Relaxed structures from a DFT study of CCHCHCHC adsorbed on Al/Co-terminated CoAl(110)

They can include metastable forms and reference structures, such as a clean host or a free molecule. Learned potentials proposed many of the starting structures, and made any amorphous part.

A slab (Al32C5Co32H3), relaxed in rev-vdW-DF2 with the first 32 atoms held:
72
Lattice="9.8332 0 0 -3.2777 9.2708 0 0 0 22.5" pbc="T T F"
Al 0 0 6
Co 2.458 0 6
Al 4.917 0 6
Co 7.375 0 6
Co -0.819 2.318 6
Al 1.639 2.318 6
Co 4.097 2.318 6
Al 6.555 2.318 6
Al -1.639 4.635 6
Co 0.819 4.635 6
Al 3.278 4.635 6
Co 5.736 4.635 6
Co -2.458 6.953 6
Al 0 6.953 6
Co 2.458 6.953 6
Al 4.917 6.953 6
Co 0.819 1.159 8.007
Al 3.278 1.159 8.007
Co 5.736 1.159 8.007
Al 8.194 1.159 8.007
Al 0 3.477 8.007
Co 2.458 3.477 8.007
Al 4.917 3.477 8.007
Co 7.375 3.477 8.007
Co -0.819 5.794 8.007
Al 1.639 5.794 8.007
Co 4.097 5.794 8.007
Al 6.555 5.794 8.007
Al -1.639 8.112 8.007
Co 0.819 8.112 8.007
Al 3.278 8.112 8.007
Co 5.736 8.112 8.007
Al 4.92 0.005 10.024
Co 7.367 0.005 10.011
Al 9.827 0.004 10.013
Al 1.645 2.313 10.013
Co 4.105 2.312 10.011
Al 6.552 2.312 10.024
Co 9.004 2.332 10.01
Co 0.803 4.647 10.026
Al 3.284 4.631 10.013
Co 5.753 4.631 10.01
Al 8.192 4.632 9.973
Co -2.441 6.941 10.026
Al 0.003 6.957 9.973
Co 2.442 6.957 10.01
Al 4.911 6.957 10.013
Co -0.809 9.257 10.01
Co 0.82 1.158 11.928
Co 2.475 3.465 11.94
Co 4.098 5.794 11.928
Co 5.72 8.123 11.94
Co 5.736 1.159 11.961
Co 7.458 3.594 11.993
Co -0.82 5.795 12.03
Co 0.736 7.995 11.993
Al 3.27 1.13 12.142
Al 8.202 1.187 12.141
Al 4.941 3.493 12.142
Al 3.253 8.095 12.141
Al 0.068 3.438 12.172
Al 1.698 5.743 12.172
Al 6.499 5.845 12.173
Al -1.705 8.148 12.173
C -1.607 4.652 13.317
C -0.005 6.918 13.317
C -1.507 4.758 14.707
C -0.072 6.788 14.707
H 7.814 4.016 15.33
H 0.458 7.518 15.33
C -0.782 5.768 15.357
H -0.768 5.758 16.45

A slab (Al32C5Co32H3), relaxed in rev-vdW-DF2 with the first 32 atoms held:
72
Lattice="9.8332 0 0 -3.2777 9.2708 0 0 0 22.5" pbc="T T F"
Al 0 0 6
Co 2.458 0 6
Al 4.917 0 6
Co 7.375 0 6
Co -0.819 2.318 6
Al 1.639 2.318 6
Co 4.097 2.318 6
Al 6.555 2.318 6
Al -1.639 4.635 6
Co 0.819 4.635 6
Al 3.278 4.635 6
Co 5.736 4.635 6
Co -2.458 6.953 6
Al 0 6.953 6
Co 2.458 6.953 6
Al 4.917 6.953 6
Co 0.819 1.159 8.007
Al 3.278 1.159 8.007
Co 5.736 1.159 8.007
Al 8.194 1.159 8.007
Al 0 3.477 8.007
Co 2.458 3.477 8.007
Al 4.917 3.477 8.007
Co 7.375 3.477 8.007
Co -0.819 5.794 8.007
Al 1.639 5.794 8.007
Co 4.097 5.794 8.007
Al 6.555 5.794 8.007
Al -1.639 8.112 8.007
Co 0.819 8.112 8.007
Al 3.278 8.112 8.007
Co 5.736 8.112 8.007
Co 2.452 0.008 10.024
Co -0.811 2.33 9.994
Al 1.648 2.32 10.018
Co 4.104 2.31 10.023
Al 6.539 2.33 9.989
Al -1.64 4.645 10.018
Co 0.816 4.631 9.997
Al 3.273 4.638 10.02
Co 5.746 4.632 10.024
Al 0.004 6.95 10.02
Al 4.917 6.944 10.018
Co 2.461 6.958 9.997
Co 7.365 6.956 10.023
Al -3.261 9.259 9.989
Al 1.63 9.268 10.018
Co 4.088 9.259 9.994
Al 8.195 1.16 11.899
Co 2.444 3.466 11.948
Co -0.824 5.777 11.948
Co 4.1 5.811 11.948
Co 0.833 8.12 11.948
Co 0.764 1.091 12.037
Co 5.793 1.228 12.037
Co 7.329 3.402 12.037
Co 5.782 8.189 12.037
Al 0.005 3.484 12.121
Al 4.853 3.522 12.149
Al 1.639 5.794 12.127
Al -1.575 8.066 12.148
Al 3.273 8.106 12.122
Al 3.279 1.159 12.164
Al 6.555 5.795 12.164
C 9.546 0.205 13.289
C 6.844 2.116 13.289
C 9.237 0.415 14.642
C 7.147 1.897 14.642
C 8.19 1.152 15.226
H 6.465 2.381 15.356
H -3.193 9.198 15.355
H 8.185 1.146 16.319
